Relaxed structures from a DFT study of these cases:
- MoCl5 adsorbed on a full inhibitor layer of butyl(dimethylamino)dimethylsilane (bound by SiMe2(nBu)(NMe2) + H* → SiC6H15* + C2H7N; 2.7 per nm²) on amorphous Al2O3 with 7.2 OH per nm²
- the reaction O-[C6H15Si]* + MoCl5 → O-MoCl4* + [C6H15Si]Cl at a full inhibitor layer of butyl(dimethylamino)dimethylsilane (bound by SiMe2(nBu)(NMe2) + H* → SiC6H15* + C2H7N; 2.7 per nm²) on amorphous Al2O3 with 7.2 OH per nm²
- the reaction O-H* + MoCl5 → O-MoCl4* + HCl at a full inhibitor layer of butyl(dimethylamino)dimethylsilane (bound by SiMe2(nBu)(NMe2) + H* → SiC6H15* + C2H7N; 2.7 per nm²) on amorphous Al2O3 with 7.2 OH per nm²
- MoCl5 adsorbed on a full inhibitor layer of butyl(dimethylamino)dimethylsilane (bound by SiMe2(nBu)(NMe2) + H* → SiC6H15* + C2H7N; 2.7 per nm²), less one molecule per cell, on amorphous Al2O3 with 7.2 OH per nm²
- the reaction O-H* + MoCl5 → O-MoCl4* + HCl at a full inhibitor layer of butyl(dimethylamino)dimethylsilane (bound by SiMe2(nBu)(NMe2) + H* → SiC6H15* + C2H7N; 2.7 per nm²), less one molecule per cell, on amorphous Al2O3 with 7.2 OH per nm²
- the reaction MoCl5 → MoCl4* + Cl* at a full inhibitor layer of butyl(dimethylamino)dimethylsilane (bound by SiMe2(nBu)(NMe2) + H* → SiC6H15* + C2H7N; 2.7 per nm²), less one molecule per cell, on amorphous Al2O3 with 7.2 OH per nm²
- the reaction O-[C6H15Si]* + MoCl5 → O-MoCl4* + [C6H15Si]Cl at a full inhibitor layer of butyl(dimethylamino)dimethylsilane (bound by SiMe2(nBu)(NMe2) + H* → SiC6H15* + C2H7N; 2.7 per nm²), less one molecule per cell, on amorphous Al2O3 with 7.2 OH per nm²

They can include metastable forms and reference structures, such as a clean host or a free molecule. Learned potentials proposed many of the starting structures, and made any amorphous part.

A slab (Al36C12H42O61Si2), relaxed in r2SCAN+rVV10 with the first 52 atoms held:
153
Lattice="10.3634 0 0 -0.0736 10.699 0 0 0 30" pbc="T T F"
H 0.559 4.656 6
H 9.607 0.713 6.199
H 5.632 10.403 6.731
O 0.467 5.129 6.829
O 9.748 10.666 6.761
H 9.216 6.821 7.071
O 5.081 10.394 7.52
H 5.85 3.325 7.611
H 1.074 0.032 7.696
O 8.667 6.339 7.703
O 9.895 2.857 7.856
O 7.309 9.059 7.923
O 7.394 1.112 8.008
O 5.21 2.731 8.013
O 2.407 3.369 8.13
Al 9.449 4.684 8.081
Al 1.776 5.05 8.104
O 2.843 6.349 8.106
Al 8.641 10.293 8.097
O 1.708 0.529 8.281
Al 1.059 2.227 8.485
Al 5.694 1.061 8.626
O 7.882 4.029 8.639
O 9.609 8.793 8.656
Al 8.473 2.212 8.85
Al 5.698 9.097 8.78
Al 8.071 7.672 8.858
O 3.776 9.044 9.201
Al 3.864 3.176 9.336
O 0.419 4.942 9.326
O 9.387 0.712 9.424
Al 3.141 7.388 9.432
O 4.031 1.361 9.509
O 6.329 7.542 9.528
Al 2.936 10.63 9.5
O 5.972 10.427 9.972
Al 6.879 4.149 10.114
O 0.801 2.328 10.245
O 5.134 4.168 10.174
Al 10.305 8.272 10.16
O 1.593 7.613 10.329
O 9.011 7.104 10.36
O 7.605 2.534 10.503
O 2.728 4.054 10.619
Al 0.226 0.58 10.739
O 4.096 6.629 10.674
Al 0.954 4.024 10.781
O 1.936 10.629 10.955
O 7.274 5.504 11.122
Al 5.875 6.843 11.183
O 9.971 9.604 11.252
Al 4.009 4.947 11.604
Al 5.888 10.113 11.638
Al 8.891 5.931 11.694
O 10.061 4.549 11.957
Al 8.006 1.817 12.091
Al 1.991 7.269 12.085
O 9.735 1.33 12.208
O 6.382 8.449 12.196
O 4.386 10.529 12.48
O 6.877 0.55 12.586
O 2.475 5.649 12.571
O 5.234 5.967 12.616
O 0.272 7.43 12.667
Al 2.552 10.396 12.702
O 4.501 3.568 12.764
Al 10.09 9.129 12.9
O 2.731 8.531 13.073
O 7.61 3.123 13.174
O 2.287 1.438 13.309
O 8.62 5.936 13.499
O 0.871 10.228 13.542
Al 0.38 1.205 13.712
Al 3.474 2.592 13.819
Al 5.995 3.328 13.779
Al 9.697 4.383 13.812
Al 7.073 8.513 13.884
Al 5.344 0.242 14.018
O 8.823 8.604 13.977
Al 2.277 5.36 14.318
Al 5.129 6.146 14.319
O 0.293 2.916 14.359
O 5.045 1.91 14.488
O 0.558 5.529 14.546
Al 9.954 7.059 14.452
H 1.238 3.248 14.682
O 2.618 3.739 14.804
O 6.511 7.128 14.777
O 6.59 9.982 14.798
O 9.362 0.923 14.905
O 6.031 4.71 14.909
O 3.498 6.577 14.872
Al 2.834 8.336 14.95
O 3.816 10.046 14.859
Al 7.624 5.618 15.058
O 0.976 8.049 15.198
O 8.656 4.15 15.327
Al 8.052 0.015 15.687
Al 9.123 2.512 15.812
H 3.722 10.266 15.798
O 8.861 6.69 15.937
H 0.804 8.377 16.09
O 7.497 1.673 16.217
H 9.35 6.222 16.62
O 2.988 8.557 16.692
H 6.83 1.946 16.852
H 5.033 2.776 16.985
O 8.404 9.672 16.972
O 10.047 2.465 17.247
H 3.763 4.877 17.338
H 6.168 8.033 17.268
H 2.544 2.733 17.481
H 5.207 6.56 17.51
H 5.156 0 17.637
H 6.068 3.997 17.75
H 8.964 10.012 17.67
C 5.189 3.364 17.896
H 1.322 4.925 17.909
C 5.428 7.552 17.913
Si 3.867 8.574 18.057
C 3.946 4.195 18.177
H 3.601 0.331 18.422
C 2.706 3.338 18.382
C 4.382 10.348 18.405
H 8.624 4.989 18.458
H 5.391 2.676 18.723
Si 10.258 3.112 18.717
C 1.448 4.154 18.684
H 5.899 7.411 18.891
H 4.108 4.825 19.06
H 2.891 2.631 19.201
H 7.873 3.589 19.218
C 8.791 4.183 19.18
H 2.531 6.881 19.163
C 2.778 7.918 19.432
H 1.829 8.466 19.395
H 4.904 10.443 19.362
H 1.568 4.695 19.631
H 0.86 1.041 19.678
H 9.499 1.158 20.038
C 0.064 1.732 19.967
H 8.919 4.65 20.16
H 4.388 7.574 20.836
C 3.361 7.957 20.846
H 0.296 2.109 20.967
H 0.555 7.473 21.091
H 3.431 8.998 21.183
H 2.576 6.096 21.577
C 2.559 7.152 21.87
C 1.115 7.613 22.017
H 1.068 8.675 22.275
H 0.6 7.056 22.801
H 3.061 7.209 22.842

A slab (Al36C12Cl4H41MoO61Si2, net moment 1 μB), relaxed in r2SCAN+rVV10 with the first 52 atoms held:
157
Lattice="10.3634 0 0 -0.0736 10.699 0 0 0 32.5" pbc="T T F"
H 0.559 4.656 6
H 9.607 0.713 6.199
H 5.632 10.403 6.731
O 0.467 5.129 6.829
O 9.748 10.666 6.761
H 9.216 6.821 7.071
O 5.081 10.394 7.52
H 5.85 3.325 7.611
H 1.074 0.032 7.696
O 8.667 6.339 7.703
O 9.895 2.857 7.856
O 7.309 9.059 7.923
O 7.394 1.112 8.008
O 5.21 2.731 8.013
O 2.407 3.369 8.13
Al 9.449 4.684 8.081
Al 1.776 5.05 8.104
O 2.843 6.349 8.106
Al 8.641 10.293 8.097
O 1.708 0.529 8.281
Al 1.059 2.227 8.485
Al 5.694 1.061 8.626
O 7.882 4.029 8.639
O 9.609 8.793 8.656
Al 8.473 2.212 8.85
Al 5.698 9.097 8.78
Al 8.071 7.672 8.858
O 3.776 9.044 9.201
Al 3.864 3.176 9.336
O 0.419 4.942 9.326
O 9.387 0.712 9.424
Al 3.141 7.388 9.432
O 4.031 1.361 9.509
O 6.329 7.542 9.528
Al 2.936 10.63 9.5
O 5.972 10.427 9.972
Al 6.879 4.149 10.114
O 0.801 2.328 10.245
O 5.134 4.168 10.174
Al 10.305 8.272 10.16
O 1.593 7.613 10.329
O 9.011 7.104 10.36
O 7.605 2.534 10.503
O 2.728 4.054 10.619
Al 0.226 0.58 10.739
O 4.096 6.629 10.674
Al 0.954 4.024 10.781
O 1.936 10.629 10.955
O 7.274 5.504 11.122
Al 5.875 6.843 11.183
O 9.971 9.604 11.252
Al 4.009 4.947 11.604
Al 5.901 10.12 11.643
Al 8.887 5.93 11.698
O 10.054 4.547 11.954
Al 8.017 1.818 12.085
Al 1.989 7.277 12.09
O 9.746 1.325 12.22
O 6.388 8.449 12.189
O 4.394 10.52 12.496
O 6.916 0.535 12.582
O 2.466 5.651 12.554
O 5.235 5.962 12.611
O 0.271 7.45 12.686
Al 2.55 10.38 12.702
O 4.514 3.564 12.762
Al 10.084 9.144 12.901
O 2.738 8.527 13.085
O 7.617 3.115 13.174
O 2.303 1.422 13.303
O 8.618 5.949 13.503
O 0.877 10.225 13.546
Al 0.411 1.212 13.715
Al 3.485 2.582 13.804
Al 6.005 3.323 13.784
Al 9.689 4.372 13.812
Al 7.076 8.506 13.869
O 8.822 8.661 14.002
Al 5.298 0.224 14.05
Al 2.268 5.359 14.299
Al 5.131 6.133 14.314
O 0.3 2.914 14.361
O 5.053 1.904 14.489
O 0.553 5.522 14.526
Al 9.977 7.06 14.465
H 1.281 3.261 14.656
O 2.586 3.724 14.745
O 6.498 7.135 14.76
O 6.589 9.991 14.796
O 6.039 4.705 14.91
O 3.5 6.548 14.851
O 3.804 10.031 14.897
O 9.431 0.92 14.966
Al 2.846 8.307 14.977
Al 7.631 5.612 15.07
O 1.007 8.027 15.24
O 8.656 4.138 15.324
Al 8.048 0.069 15.594
H 3.732 10.234 15.843
Al 9.229 2.549 15.881
O 8.827 6.74 15.893
H 0.928 8.089 16.211
O 7.59 1.652 16.315
O 3.08 8.438 16.719
H 9.218 6.587 16.764
H 3.582 4.329 17.009
H 1.395 5.147 16.988
O 8.373 9.68 16.976
H 7.011 1.844 17.06
H 5.578 10.242 17.119
H 6.238 7.439 17.177
O 10.19 2.626 17.286
H 4.974 6.208 17.386
H 2.824 2.882 17.605
C 5.415 7.113 17.817
C 2.999 3.94 17.851
H 4.25 0.234 17.969
C 1.66 4.705 17.957
H 8.54 5.092 18.04
Si 4.1 8.445 17.987
C 4.93 10.137 17.995
H 5.754 3.804 18.051
Cl 0.072 7.67 18.311
Si 0.199 3.654 18.505
H 1.787 5.552 18.638
Mo 9.095 9.595 18.564
Cl 0.708 10.68 18.642
H 5.108 2.289 18.717
H 5.834 6.842 18.789
C 5.227 3.36 18.904
C 9.006 4.622 18.91
H 5.548 10.309 18.878
C 3.871 4.032 19.098
H 8.275 3.911 19.309
H 4.023 5.089 19.344
Cl 8.157 0.748 19.521
H 2.748 7.233 19.636
C 3.235 8.212 19.625
H 9.16 5.396 19.662
H 2.418 8.936 19.682
H 5.865 3.472 19.783
H 1.616 2.255 20.041
H 3.362 3.59 19.959
C 0.699 2.84 20.112
Cl 7.972 8.356 20.118
H 3.235 0.244 20.41
H 10.281 2.195 20.513
H 5.181 8.647 20.553
H 0.877 3.641 20.838
C 4.164 8.362 20.851
H 4.844 0.411 21.116
C 3.81 0.128 21.333
H 4.269 7.394 21.349
C 3.666 9.398 21.86
H 3.412 0.841 22.057
H 2.634 9.156 22.138
H 4.261 9.326 22.776

A slab (Al36C12Cl5H42MoO61Si2, net moment 1 μB), relaxed in r2SCAN+rVV10 with the first 52 atoms held:
159
Lattice="10.3634 0 0 -0.0736 10.699 0 0 0 32.5" pbc="T T F"
H 0.559 4.656 6
H 9.607 0.713 6.199
H 5.632 10.403 6.731
O 0.467 5.129 6.829
O 9.748 10.666 6.761
H 9.216 6.821 7.071
O 5.081 10.394 7.52
H 5.85 3.325 7.611
H 1.074 0.032 7.696
O 8.667 6.339 7.703
O 9.895 2.857 7.856
O 7.309 9.059 7.923
O 7.394 1.112 8.008
O 5.21 2.731 8.013
O 2.407 3.369 8.13
Al 9.449 4.684 8.081
Al 1.776 5.05 8.104
O 2.843 6.349 8.106
Al 8.641 10.293 8.097
O 1.708 0.529 8.281
Al 1.059 2.227 8.485
Al 5.694 1.061 8.626
O 7.882 4.029 8.639
O 9.609 8.793 8.656
Al 8.473 2.212 8.85
Al 5.698 9.097 8.78
Al 8.071 7.672 8.858
O 3.776 9.044 9.201
Al 3.864 3.176 9.336
O 0.419 4.942 9.326
O 9.387 0.712 9.424
Al 3.141 7.388 9.432
O 4.031 1.361 9.509
O 6.329 7.542 9.528
Al 2.936 10.63 9.5
O 5.972 10.427 9.972
Al 6.879 4.149 10.114
O 0.801 2.328 10.245
O 5.134 4.168 10.174
Al 10.305 8.272 10.16
O 1.593 7.613 10.329
O 9.011 7.104 10.36
O 7.605 2.534 10.503
O 2.728 4.054 10.619
Al 0.226 0.58 10.739
O 4.096 6.629 10.674
Al 0.954 4.024 10.781
O 1.936 10.629 10.955
O 7.274 5.504 11.122
Al 5.875 6.843 11.183
O 9.971 9.604 11.252
Al 4.009 4.947 11.604
Al 5.879 10.118 11.638
Al 8.889 5.924 11.702
O 10.068 4.548 11.961
Al 8.015 1.818 12.092
Al 2.004 7.271 12.083
O 9.747 1.323 12.228
O 6.376 8.451 12.18
O 4.38 10.534 12.505
O 6.874 0.558 12.566
O 2.495 5.66 12.585
O 5.234 5.97 12.613
O 0.303 7.442 12.686
Al 2.544 10.415 12.681
O 4.511 3.564 12.77
Al 10.103 9.134 12.893
O 2.741 8.55 13.062
O 7.622 3.116 13.179
O 2.307 1.429 13.337
O 8.634 5.936 13.506
O 0.882 10.226 13.547
Al 0.389 1.205 13.752
Al 3.492 2.591 13.844
Al 6.009 3.329 13.785
Al 9.698 4.379 13.83
Al 7.088 8.513 13.857
O 8.837 8.614 13.949
Al 5.372 0.234 14.022
Al 2.285 5.367 14.333
Al 5.146 6.145 14.314
O 0.31 2.92 14.387
O 5.061 1.897 14.494
O 0.567 5.53 14.545
Al 9.983 7.06 14.469
H 1.245 3.254 14.707
O 2.652 3.756 14.812
O 6.508 7.149 14.767
O 6.632 9.99 14.755
O 6.05 4.719 14.908
O 3.517 6.606 14.886
Al 2.866 8.337 14.899
O 9.387 0.938 14.964
O 3.961 9.866 14.952
Al 7.654 5.651 15.096
O 8.649 4.155 15.329
O 1.053 8.042 15.25
Al 8.008 10.67 15.68
Al 9.108 2.532 15.885
O 8.869 6.77 15.929
H 4.127 10.093 15.889
H 0.845 8.179 16.194
O 7.501 1.595 16.271
H 8.57 7.619 16.33
O 8.39 9.388 16.766
H 6.792 1.773 16.893
O 3.044 8.474 16.855
Cl 1.722 0.512 17.003
H 5.516 7.257 17.095
H 6.12 5.582 17.232
H 3.178 4.403 17.325
O 9.948 2.583 17.372
H 2.414 6.003 17.354
H 9.04 9.496 17.468
C 5.782 6.462 17.79
Cl 4.774 10.646 17.947
C 2.891 5.239 17.971
Mo 2.641 9.549 18.186
H 6.611 6.814 18.407
Cl 0.566 8.417 18.49
H 7.345 3.836 18.564
H 2.148 4.87 18.679
H 7.831 0.694 18.758
H 8.713 4.935 18.759
Si 9.477 2.598 18.933
Si 4.366 5.921 18.857
C 8.263 4.011 19.134
H 9.395 0.162 19.386
C 8.662 0.976 19.408
H 1.437 2.378 19.746
H 5.408 3.963 19.72
Cl 3.724 7.714 19.834
C 0.535 2.877 20.123
H 0.764 3.95 20.165
H 7.974 4.171 20.175
C 5.008 4.851 20.226
Cl 2.422 10.519 20.291
H 8.268 1.021 20.427
H 5.883 5.358 20.653
H 3.231 3.837 20.9
H 6.165 2.471 21.196
C 4.049 4.421 21.333
H 4.593 1.69 21.365
H 0.024 1.288 21.492
C 0.206 2.367 21.532
H 3.591 5.302 21.794
C 5.342 2.289 21.891
H 9.629 2.816 21.882
H 2.223 2.174 22.22
C 4.742 3.589 22.414
C 1.289 2.629 22.569
H 1.478 3.707 22.636
H 5.738 1.682 22.708
H 5.526 4.197 22.88
H 4.018 3.365 23.202
H 0.779 0.994 23.894
C 0.931 2.075 23.94
H 0.007 2.522 24.316
H 1.716 2.27 24.673

A slab (Al36C6Cl4H27MoO61Si, net moment 1 μB), relaxed in r2SCAN+rVV10 with the first 52 atoms held:
136
Lattice="10.3634 0 0 -0.0736 10.699 0 0 0 32.5" pbc="T T F"
H 0.559 4.656 6
H 9.607 0.713 6.199
H 5.632 10.403 6.731
O 0.467 5.129 6.829
O 9.748 10.666 6.761
H 9.216 6.821 7.071
O 5.081 10.394 7.52
H 5.85 3.325 7.611
H 1.074 0.032 7.696
O 8.667 6.339 7.703
O 9.895 2.857 7.856
O 7.309 9.059 7.923
O 7.394 1.112 8.008
O 5.21 2.731 8.013
O 2.407 3.369 8.13
Al 9.449 4.684 8.081
Al 1.776 5.05 8.104
O 2.843 6.349 8.106
Al 8.641 10.293 8.097
O 1.708 0.529 8.281
Al 1.059 2.227 8.485
Al 5.694 1.061 8.626
O 7.882 4.029 8.639
O 9.609 8.793 8.656
Al 8.473 2.212 8.85
Al 5.698 9.097 8.78
Al 8.071 7.672 8.858
O 3.776 9.044 9.201
Al 3.864 3.176 9.336
O 0.419 4.942 9.326
O 9.387 0.712 9.424
Al 3.141 7.388 9.432
O 4.031 1.361 9.509
O 6.329 7.542 9.528
Al 2.936 10.63 9.5
O 5.972 10.427 9.972
Al 6.879 4.149 10.114
O 0.801 2.328 10.245
O 5.134 4.168 10.174
Al 10.305 8.272 10.16
O 1.593 7.613 10.329
O 9.011 7.104 10.36
O 7.605 2.534 10.503
O 2.728 4.054 10.619
Al 0.226 0.58 10.739
O 4.096 6.629 10.674
Al 0.954 4.024 10.781
O 1.936 10.629 10.955
O 7.274 5.504 11.122
Al 5.875 6.843 11.183
O 9.971 9.604 11.252
Al 4.009 4.947 11.604
Al 5.884 10.114 11.641
Al 8.886 5.926 11.7
O 10.061 4.552 11.951
Al 8.016 1.815 12.091
Al 2 7.265 12.074
O 9.744 1.312 12.231
O 6.38 8.453 12.202
O 4.39 10.532 12.518
O 6.879 0.552 12.576
O 2.486 5.654 12.573
O 5.236 5.973 12.615
O 0.303 7.447 12.684
Al 2.55 10.419 12.679
O 4.521 3.561 12.764
Al 10.101 9.14 12.894
O 2.745 8.55 13.038
O 7.629 3.119 13.173
O 2.321 1.424 13.343
O 8.629 5.938 13.504
O 0.886 10.226 13.551
Al 0.392 1.207 13.751
Al 3.505 2.591 13.843
Al 6.018 3.337 13.782
Al 9.69 4.372 13.819
Al 7.09 8.523 13.889
Al 5.392 0.239 14.029
O 8.839 8.616 13.953
O 0.325 2.93 14.329
Al 2.282 5.359 14.321
Al 5.154 6.147 14.318
O 5.078 1.902 14.498
O 0.563 5.526 14.535
Al 9.985 7.057 14.456
H 1.249 3.257 14.668
O 2.664 3.756 14.804
O 3.514 6.597 14.85
O 6.502 7.158 14.805
O 6.652 10.012 14.798
O 6.061 4.726 14.899
Al 2.873 8.32 14.853
O 9.417 0.954 14.998
O 3.934 9.873 14.961
Al 7.658 5.646 15.097
O 1.066 8.038 15.24
O 8.653 4.149 15.327
Al 8.047 10.677 15.732
Al 9.144 2.548 15.928
O 8.88 6.767 15.922
H 4.066 10.122 15.897
H 0.877 8.087 16.195
H 8.595 7.615 16.339
O 7.603 1.582 16.418
O 3.128 8.292 16.81
O 8.471 9.379 16.784
H 5.342 3.09 17.02
H 6.932 1.806 17.068
H 4.119 5.271 17.196
O 10.126 2.702 17.305
H 2.856 3.105 17.316
H 1.537 5.235 17.415
Cl 1.523 0.327 17.514
H 9.136 9.482 17.471
H 6.359 4.325 17.786
C 5.451 3.726 17.906
H 8.913 5.487 18.043
Cl 4.594 10.662 18.01
C 4.211 4.597 18.056
C 2.94 3.768 18.184
Mo 2.695 9.238 18.173
C 1.674 4.614 18.313
Si 0.098 3.639 18.601
Cl 0.647 8.142 18.575
H 5.58 3.089 18.786
C 9.057 4.832 18.905
H 4.315 5.238 18.94
H 3.04 3.113 19.058
H 8.124 4.295 19.099
H 1.787 5.324 19.144
H 9.255 5.468 19.772
H 1.13 1.854 20.005
C 0.302 2.557 20.11
Cl 3.418 8.566 20.216
H 9.76 1.973 20.295
H 0.493 3.165 20.998

A molecule (C6ClH15Si), relaxed in r2SCAN+rVV10:
23
C6ClH15Si
Si 0.177 1.324 -0.315
C 1.231 2.502 -1.297
H 0.998 2.434 -2.362
H 1.065 3.533 -0.979
H 2.292 2.278 -1.169
C -1.634 1.696 -0.522
H -2.247 1.08 0.137
H -1.947 1.504 -1.552
H -1.844 2.743 -0.295
C 0.626 -2.148 1.834
C -0.639 -1.715 1.105
C -0.443 -1.521 -0.398
C 0.577 -0.441 -0.786
H 1.392 -1.373 1.804
H 1.044 -3.053 1.386
H 0.422 -2.359 2.884
H -1.015 -0.789 1.554
H -1.419 -2.467 1.255
H -1.409 -1.281 -0.855
H -0.133 -2.477 -0.835
H 1.572 -0.689 -0.403
H 0.683 -0.429 -1.879
Cl 0.651 1.649 1.691
